Relaxed structures: Pm-3m Cu3Au(110) on Pnma SrRuO3(010)

3 cells of Cu3Au(110) on 2 of SrRuO3(010), with [1-10] along [100]; the film is strained by +5.0% and −0.4% in the plane and −1.2% along its normal. The learned potential PET-MAD placed the film on the substrate, for up to three pairs of terminations. DFT then relaxed up to 6 Å on each side of the interface, with the rest of the substrate held and the rest of the film rigid, and the same atoms of each slab alone.

The interface (15 Au, 45 Cu, 36 O, 12 Ru and 12 Sr atoms), relaxed in r2SCAN+rVV10:
120
Lattice="5.5315 0 0 0 11.1362 0 0 0 38.4" pbc="T T F"
Sr 2.642 0.018 7.603
Sr 5.408 2.766 7.603
O 2.786 3.092 7.603
O 0.02 5.261 7.603
Sr 2.642 5.586 7.603
Sr 5.408 8.334 7.603
O 2.786 8.66 7.603
O 0.02 10.829 7.603
O 3.987 1.23 9.339
O 1.221 1.554 9.339
O 3.987 6.798 9.339
O 1.221 7.122 9.339
Ru 0 0 9.565
Ru 2.766 2.784 9.565
Ru 0 5.568 9.565
Ru 2.766 8.352 9.565
O 4.31 4.014 9.79
O 1.545 4.338 9.79
O 4.31 9.582 9.79
O 1.545 9.906 9.79
O 5.511 0.307 11.527
O 2.745 2.476 11.527
Sr 0.124 2.802 11.527
Sr 2.889 5.55 11.527
O 5.511 5.876 11.527
O 2.745 8.045 11.527
Sr 0.124 8.37 11.527
Sr 2.889 11.118 11.527
O 1.558 4.345 13.236
O 4.323 9.581 13.229
O 1.523 9.909 13.245
O 4.291 4.014 13.251
Ru 5.525 0.019 13.481
Ru 2.76 2.769 13.482
Ru 0.001 5.572 13.488
Ru 2.766 8.355 13.48
O 3.938 1.19 13.675
O 1.173 1.599 13.676
O 3.984 6.803 13.715
O 1.219 7.124 13.713
O 2.77 2.907 15.436
O 0.018 5.092 15.386
Sr 2.686 5.432 15.393
Sr 5.449 8.492 15.39
O 2.787 8.843 15.371
O 0.005 11.023 15.437
Sr 2.656 0.152 15.61
Sr 5.422 2.648 15.608
O 4.07 6.898 16.832
O 1.309 7.034 16.827
Ru 5.518 5.699 17.306
Ru 2.75 8.235 17.279
O 4.045 1.309 17.462
O 1.278 1.486 17.463
Ru 2.745 2.891 17.643
O 4.212 4.188 17.622
O 1.501 4.399 17.599
O 4.259 9.548 17.585
O 1.448 9.754 17.605
Ru 5.51 11.043 17.613
Cu 1.424 1.399 19.399
Cu 4.032 1.372 19.402
Cu 1.51 5.031 19.399
Cu 4.035 5.009 19.371
Cu 1.448 8.924 19.376
Cu 4.079 8.902 19.391
Au 5.526 6.926 20.329
Cu 2.761 7.017 20.388
Cu 2.749 3.18 20.504
Au 5.513 10.713 20.526
Au 5.513 3.232 20.599
Cu 2.745 10.697 20.592
Cu 1.38 5.14 21.823
Cu 4.1 5.146 21.807
Cu 1.323 8.785 21.821
Cu 4.167 8.787 21.828
Cu 1.38 1.391 21.874
Cu 4.113 1.393 21.875
Au 2.745 3.271 23.131
Cu 5.508 6.943 23.077
Au 2.743 6.978 23.109
Au 2.743 10.646 23.149
Cu 5.51 10.662 23.127
Cu 5.508 3.288 23.153
Cu 1.36 1.397 24.412
Cu 4.126 1.397 24.412
Cu 1.36 5.109 24.412
Cu 4.126 5.109 24.412
Cu 1.36 8.821 24.412
Cu 4.126 8.821 24.412
Cu 2.743 3.253 25.714
Au 5.509 3.253 25.714
Cu 2.743 6.965 25.714
Au 5.509 6.965 25.714
Cu 2.743 10.677 25.714
Au 5.509 10.677 25.714
Cu 1.355 1.397 27.011
Cu 4.131 1.396 27.01
Cu 1.355 5.109 27.011
Cu 4.131 5.108 27.01
Cu 1.355 8.821 27.011
Cu 4.131 8.82 27.01
Au 2.744 3.252 28.271
Cu 5.508 3.253 28.294
Au 2.744 6.964 28.271
Cu 5.508 6.965 28.294
Au 2.744 10.676 28.271
Cu 5.508 10.677 28.294
Cu 1.37 1.395 29.639
Cu 4.12 1.396 29.639
Cu 1.37 5.107 29.639
Cu 4.12 5.108 29.639
Cu 1.37 8.819 29.639
Cu 4.12 8.82 29.639
Cu 2.746 3.251 30.802
Cu 2.746 6.963 30.802
Cu 2.746 10.675 30.802
Au 5.511 3.252 30.852
Au 5.511 6.964 30.852
Au 5.511 10.676 30.852

The strained slab of Pm-3m Cu3Au(110) alone (15 Au and 45 Cu atoms), relaxed in r2SCAN+rVV10:
60
Lattice="5.5315 0 0 0 11.1362 0 0 0 25.6" pbc="T T F"
Cu 1.493 1.407 7.098
Cu 3.977 1.407 7.098
Cu 1.494 5.12 7.099
Cu 3.977 5.12 7.099
Cu 1.494 8.832 7.099
Cu 3.976 8.832 7.099
Cu 2.735 3.263 8.146
Au 5.501 3.264 8.072
Cu 2.735 6.976 8.146
Au 5.501 6.976 8.072
Cu 2.735 10.688 8.146
Au 5.501 10.688 8.072
Cu 1.314 1.409 9.518
Cu 4.155 1.409 9.518
Cu 1.312 5.12 9.519
Cu 4.157 5.12 9.519
Cu 1.312 8.833 9.519
Cu 4.157 8.833 9.519
Au 2.735 3.265 10.771
Cu 5.5 3.264 10.755
Au 2.735 6.977 10.771
Cu 5.5 6.976 10.755
Au 2.735 10.689 10.771
Cu 5.5 10.69 10.755
Cu 1.351 1.409 12.054
Cu 4.117 1.409 12.054
Cu 1.351 5.121 12.054
Cu 4.117 5.121 12.054
Cu 1.351 8.833 12.054
Cu 4.117 8.833 12.054
Cu 2.734 3.265 13.356
Au 5.5 3.265 13.356
Cu 2.734 6.977 13.356
Au 5.5 6.977 13.356
Cu 2.734 10.689 13.356
Au 5.5 10.689 13.356
Cu 1.346 1.409 14.653
Cu 4.123 1.407 14.652
Cu 1.346 5.121 14.653
Cu 4.123 5.12 14.652
Cu 1.346 8.833 14.653
Cu 4.123 8.832 14.652
Au 2.736 3.264 15.913
Cu 5.5 3.264 15.936
Au 2.736 6.976 15.913
Cu 5.5 6.977 15.936
Au 2.736 10.688 15.913
Cu 5.5 10.689 15.936
Cu 1.361 1.407 17.281
Cu 4.111 1.408 17.281
Cu 1.361 5.119 17.281
Cu 4.111 5.12 17.281
Cu 1.361 8.831 17.281
Cu 4.111 8.832 17.281
Cu 2.737 3.263 18.444
Cu 2.737 6.975 18.444
Cu 2.737 10.687 18.444
Au 5.502 3.264 18.494
Au 5.502 6.976 18.494
Au 5.502 10.688 18.494

The interface (15 Au, 45 Cu, 36 O, 12 Ru and 12 Sr atoms), relaxed in r2SCAN+rVV10:
120
Lattice="5.5315 0 0 0 11.1362 0 0 0 38.4" pbc="T T F"
Sr 2.642 0.018 7.548
Sr 5.408 2.766 7.548
O 2.786 3.092 7.548
O 0.02 5.261 7.548
Sr 2.642 5.586 7.548
Sr 5.408 8.334 7.548
O 2.786 8.66 7.548
O 0.02 10.829 7.548
O 3.987 1.23 9.285
O 1.221 1.554 9.285
O 3.987 6.798 9.285
O 1.221 7.122 9.285
Ru 0 0 9.511
Ru 2.766 2.784 9.511
Ru 0 5.568 9.511
Ru 2.766 8.352 9.511
O 4.31 4.014 9.736
O 1.545 4.338 9.736
O 4.31 9.582 9.736
O 1.545 9.906 9.736
O 5.511 0.307 11.473
O 2.745 2.476 11.473
Sr 0.124 2.802 11.473
Sr 2.889 5.55 11.473
O 5.511 5.876 11.473
O 2.745 8.045 11.473
Sr 0.124 8.37 11.473
Sr 2.889 11.118 11.473
O 4.331 3.994 13.222
O 1.535 4.337 13.169
O 4.304 9.565 13.241
O 1.561 9.915 13.169
Ru 0.003 0.001 13.431
Ru 2.762 2.775 13.431
Ru 0.005 5.575 13.429
Ru 2.751 8.335 13.432
O 3.943 6.754 13.642
O 1.17 7.16 13.582
O 3.973 1.215 13.676
O 1.207 1.558 13.667
O 2.698 3.216 15.339
O 0.092 10.706 15.339
Sr 5.461 2.89 15.391
O 0.088 5.422 15.366
O 2.666 8.49 15.368
Sr 2.682 11.022 15.4
Sr 2.664 5.676 15.538
Sr 5.445 8.233 15.515
O 4.069 1.34 16.858
O 1.286 1.474 16.997
O 4.066 6.901 17.192
Ru 5.505 0.079 17.27
Ru 2.743 2.716 17.273
O 4.216 4.07 17.438
O 4.208 9.694 17.417
O 1.289 7.05 17.525
Ru 5.489 5.523 17.563
Ru 2.762 8.43 17.557
O 1.408 4.173 17.67
O 1.485 9.945 17.659
Cu 1.367 3.465 19.46
Cu 1.344 7.017 19.471
Cu 1.411 10.561 19.466
Au 4.154 3.271 19.585
Au 4.116 6.99 19.585
Au 4.149 10.72 19.586
Cu 0.068 1.412 20.673
Cu 2.694 1.45 20.673
Cu 0.003 5.173 20.743
Cu 2.737 8.829 20.745
Cu 2.772 5.144 20.841
Cu 5.5 8.846 20.833
Au 1.35 3.274 22.027
Au 1.393 10.72 22.03
Cu 4.141 3.247 22.08
Au 1.372 6.997 22.055
Cu 4.139 6.999 22.091
Cu 4.131 10.74 22.086
Cu 0.01 1.42 23.369
Cu 2.733 1.438 23.37
Cu 2.728 5.128 23.384
Cu 5.53 5.135 23.371
Cu 0.015 8.866 23.383
Cu 2.745 8.858 23.372
Cu 1.372 3.285 24.644
Au 4.138 3.285 24.644
Cu 1.372 6.997 24.644
Au 4.138 6.997 24.644
Cu 1.372 10.709 24.644
Au 4.138 10.709 24.644
Cu 2.755 1.429 25.946
Cu 5.521 1.429 25.946
Cu 2.755 5.141 25.946
Cu 5.521 5.141 25.946
Cu 2.755 8.853 25.946
Cu 5.521 8.853 25.946
Au 1.374 3.284 27.227
Au 1.374 6.997 27.227
Au 1.374 10.709 27.227
Cu 4.138 3.284 27.255
Cu 4.138 6.996 27.255
Cu 4.138 10.708 27.255
Cu 2.796 1.428 28.476
Cu 5.481 1.428 28.475
Cu 2.796 5.14 28.476
Cu 5.481 5.14 28.475
Cu 2.796 8.852 28.476
Cu 5.481 8.852 28.475
Cu 1.374 3.283 29.843
Cu 1.374 6.995 29.843
Cu 1.374 10.707 29.843
Au 4.14 3.283 29.928
Au 4.14 6.994 29.928
Au 4.14 10.707 29.928
Cu 0.14 1.427 30.896
Cu 2.609 1.426 30.896
Cu 0.14 5.139 30.896
Cu 2.609 5.138 30.896
Cu 0.14 8.851 30.896
Cu 2.609 8.851 30.896

The strained slab of Pm-3m Cu3Au(110) alone (15 Au and 45 Cu atoms), relaxed in r2SCAN+rVV10:
60
Lattice="5.5315 0 0 0 11.1362 0 0 0 25.6" pbc="T T F"
Cu 1.399 3.256 7.143
Au 4.165 3.256 7.126
Cu 1.399 6.968 7.143
Au 4.164 6.968 7.126
Cu 1.399 10.681 7.143
Au 4.164 10.68 7.126
Cu 0.049 1.4 8.303
Cu 2.748 1.4 8.303
Cu 0.049 5.112 8.303
Cu 2.748 5.113 8.303
Cu 0.05 8.824 8.302
Cu 2.747 8.825 8.303
Au 1.398 3.256 9.672
Cu 4.164 3.256 9.667
Au 1.398 6.969 9.672
Cu 4.164 6.969 9.667
Au 1.398 10.681 9.671
Cu 4.164 10.681 9.667
Cu 0.01 1.4 10.954
Cu 2.786 1.4 10.955
Cu 0.01 5.113 10.954
Cu 2.786 5.112 10.954
Cu 0.01 8.825 10.954
Cu 2.786 8.825 10.954
Cu 1.398 3.257 12.241
Au 4.164 3.257 12.241
Cu 1.398 6.969 12.241
Au 4.164 6.969 12.241
Cu 1.398 10.681 12.241
Au 4.164 10.681 12.241
Cu 0.015 1.4 13.543
Cu 2.781 1.4 13.543
Cu 0.015 5.113 13.543
Cu 2.781 5.113 13.543
Cu 0.015 8.825 13.543
Cu 2.781 8.825 13.543
Au 1.4 3.256 14.823
Au 1.4 6.968 14.823
Au 1.4 10.68 14.823
Cu 4.164 3.256 14.852
Cu 4.164 6.968 14.852
Cu 4.164 10.68 14.852
Cu 2.822 1.4 16.073
Cu 5.507 1.4 16.072
Cu 2.822 5.112 16.073
Cu 5.507 5.112 16.072
Cu 2.822 8.824 16.073
Cu 5.507 8.824 16.072
Cu 1.4 3.255 17.441
Cu 1.4 6.967 17.441
Cu 1.4 10.679 17.441
Au 4.166 3.254 17.525
Au 4.166 6.966 17.525
Au 4.166 10.678 17.525
Cu 0.166 1.398 18.493
Cu 2.635 1.398 18.494
Cu 0.166 5.111 18.493
Cu 2.635 5.11 18.494
Cu 0.166 8.822 18.493
Cu 2.635 8.822 18.494

The interface (15 Au, 45 Cu, 36 O, 12 Ru and 12 Sr atoms), relaxed in r2SCAN+rVV10:
120
Lattice="5.5315 0 0 0 11.1362 0 0 0 38.4" pbc="T T F"
O 4.31 4.014 7.325
O 1.545 4.338 7.325
O 4.31 9.582 7.325
O 1.545 9.906 7.325
Ru 0 0 7.551
Ru 2.766 2.784 7.551
Ru 0 5.568 7.551
Ru 2.766 8.352 7.551
O 3.987 1.23 7.776
O 1.221 1.554 7.776
O 3.987 6.798 7.776
O 1.221 7.122 7.776
Sr 2.642 0.018 9.513
Sr 5.408 2.766 9.513
O 2.786 3.092 9.513
O 0.02 5.261 9.513
Sr 2.642 5.586 9.513
Sr 5.408 8.334 9.513
O 2.786 8.66 9.513
O 0.02 10.829 9.513
O 3.987 1.23 11.25
O 1.221 1.554 11.25
O 3.987 6.798 11.25
O 1.221 7.122 11.25
Ru 0 0 11.475
Ru 2.766 2.784 11.475
Ru 0 5.568 11.475
Ru 2.766 8.352 11.475
O 4.31 4.014 11.7
O 1.545 4.338 11.7
O 4.31 9.582 11.7
O 1.545 9.906 11.7
O 5.529 0.259 13.42
O 2.745 2.5 13.411
Sr 0.121 2.784 13.398
Sr 2.886 5.565 13.402
O 0.002 5.851 13.413
O 2.737 8.093 13.42
Sr 0.109 8.371 13.43
Sr 2.875 11.111 13.433
O 4.332 3.992 15.162
O 1.568 4.367 15.2
O 4.31 9.585 15.241
O 1.543 9.905 15.284
Ru 5.525 0.012 15.407
Ru 2.762 2.802 15.38
Ru 5.528 5.553 15.386
Ru 2.761 8.343 15.407
O 3.974 1.23 15.579
O 1.239 1.546 15.589
O 3.999 6.806 15.552
O 1.211 7.12 15.62
Sr 5.388 2.725 17.187
Sr 2.66 5.637 17.197
Sr 5.425 8.431 17.23
Sr 2.691 11.065 17.231
O 2.815 3.052 17.364
O 5.489 5.31 17.376
O 2.816 8.501 17.439
O 5.481 10.99 17.438
Cu 2.561 3.483 19.194
Cu 0.02 4.818 19.223
Cu 5.445 0.283 19.318
Cu 2.694 8.088 19.318
Cu 2.117 0.84 20.059
Cu 0.49 7.526 20.056
Au 4.143 2.232 20.666
Au 3.991 6.141 20.661
Cu 1.292 9.751 20.666
Au 4.055 9.767 20.701
Cu 1.035 2.841 20.762
Cu 1.568 5.527 20.753
Cu 0.093 0.481 21.88
Cu 2.501 7.89 21.875
Cu 2.84 4.061 22.092
Cu 5.285 4.314 22.086
Cu 2.873 0.441 22.226
Cu 5.244 7.941 22.217
Au 1.308 2.332 23.332
Cu 4.142 2.303 23.346
Au 1.28 6.045 23.328
Cu 3.98 6.074 23.343
Au 1.294 9.754 23.338
Cu 4.059 9.755 23.374
Cu 2.677 0.475 24.633
Cu 5.442 0.475 24.633
Cu 2.677 4.188 24.633
Cu 5.442 4.188 24.633
Cu 2.677 7.9 24.633
Cu 5.442 7.9 24.633
Cu 1.294 2.331 25.935
Au 4.059 2.331 25.935
Cu 1.294 6.043 25.935
Au 4.059 6.043 25.935
Cu 1.294 9.756 25.935
Au 4.059 9.756 25.935
Cu 2.683 0.474 27.232
Cu 5.437 0.475 27.232
Cu 2.683 4.186 27.232
Cu 5.437 4.187 27.232
Cu 2.683 7.898 27.232
Cu 5.437 7.899 27.232
Au 1.295 2.33 28.492
Cu 4.059 2.331 28.515
Au 1.295 6.042 28.492
Cu 4.059 6.043 28.515
Au 1.295 9.754 28.492
Cu 4.059 9.755 28.515
Cu 2.671 0.474 29.861
Cu 5.452 0.473 29.86
Cu 2.671 4.187 29.861
Cu 5.452 4.185 29.86
Cu 2.671 7.899 29.861
Cu 5.452 7.897 29.86
Cu 1.297 2.329 31.023
Cu 1.297 6.041 31.023
Cu 1.297 9.753 31.023
Au 4.062 2.331 31.074
Au 4.062 6.043 31.074
Au 4.062 9.755 31.074
